Relaxed crystal structures

LiCo2O4 (C2/c), relaxed in r2SCAN+U+rVV10:
{"group": "C2/c", "cell": {"a": 7.88, "b": 7.879, "c": 5.638, "beta": 134.29}, "sites": [["Li", "4e", 0, 0.3797, 0.25], ["Co", "4a", 0, 0, 0], ["Co", "4c", 0.25, 0.25, 0], ["O", "8f", 0.0004, 0.2412, 0.5293], ["O", "8f", 0.2244, 0.0152, 0.9676]]}

CoO2 (P-3m1), relaxed in r2SCAN+U+rVV10:
{"group": "P-3m1", "cell": {"a": 2.803, "c": 4.345}, "sites": [["Co", "1a", 0, 0, 0], ["O", "2d", "1/3", "2/3", 0.2145]]}

Li2CoO3 (C2/m), relaxed in r2SCAN+U+rVV10:
{"group": "C2/m", "cell": {"a": 4.87, "b": 8.335, "c": 4.948, "beta": 109.85}, "sites": [["Co", "4g", 0, 0.1706, 0], ["Li", "2b", 0, 0.5, 0], ["Li", "2c", 0, 0, 0.5], ["Li", "4h", 0, 0.6599, 0.5], ["O", "4i", 0.2186, 0, 0.2247], ["O", "8j", 0.2504, 0.3194, 0.2244]]}

LiCoO2 (R-3m), relaxed in r2SCAN+U+rVV10:
{"group": "R-3m", "cell": {"a": 2.8, "c": 13.93}, "sites": [["Co", "3a", 0, 0, 0], ["Li", "3b", 0, 0, 0.5], ["O", "6c", 0, 0, 0.2598]]}

LiCo2O3 (P-3m1), relaxed in r2SCAN+U+rVV10:
{"group": "P-3m1", "cell": {"a": 2.953, "c": 7.138}, "sites": [["Li", "1a", 0, 0, 0], ["O", "2d", "1/3", "2/3", 0.1805], ["Co", "2d", "1/3", "2/3", 0.6798], ["O", "1b", 0, 0, 0.5]]}

Li3CoO4 (P2/c), relaxed in r2SCAN+U+rVV10:
{"group": "P2/c", "cell": {"a": 4.97, "b": 5.622, "c": 4.863, "beta": 110.36}, "sites": [["Co", "2e", 0, 0.1349, 0.25], ["Li", "2e", 0, 0.6169, 0.25], ["Li", "2f", 0.5, 0.3831, 0.25], ["Li", "2f", 0.5, 0.8731, 0.25], ["O", "4g", 0.2159, 0.1131, 0.0014], ["O", "4g", 0.2397, 0.3482, 0.475]]}
